Relaxed crystal structures

La4Ru3 (C2/m), relaxed in r2SCAN:
{"group": "C2/m", "cell": {"a": 8.246, "b": 15.601, "c": 6.21, "beta": 120.02}, "sites": [["La", "4g", 0, 0.1758, 0], ["La", "4i", 0.3053, 0, 0.1831], ["La", "8j", 0.2375, 0.3611, 0.3339], ["Ru", "4i", 0.0074, 0, 0.2653], ["Ru", "8j", 0.1169, 0.299, 0.7382]]}

Ca13Pr2 (P-1), relaxed in r2SCAN:
{"group": "P-1", "cell": {"a": 8.669, "b": 8.821, "c": 9.582, "alpha": 68.17, "beta": 69.21, "gamma": 84.47}, "sites": [["Ca", "1a", 0, 0, 0], ["Ca", "2i", 0.1326, 0.4699, 0.7913], ["Ca", "2i", 0.196, 0.1977, 0.2042], ["Ca", "2i", 0.2614, 0.9355, 0.5964], ["Ca", "2i", 0.3281, 0.6651, 0.0061], ["Ca", "2i", 0.393, 0.401, 0.4009], ["Ca", "2i", 0.4698, 0.137, 0.7984], ["Pr", "2i", 0.0594, 0.7257, 0.4036]]}
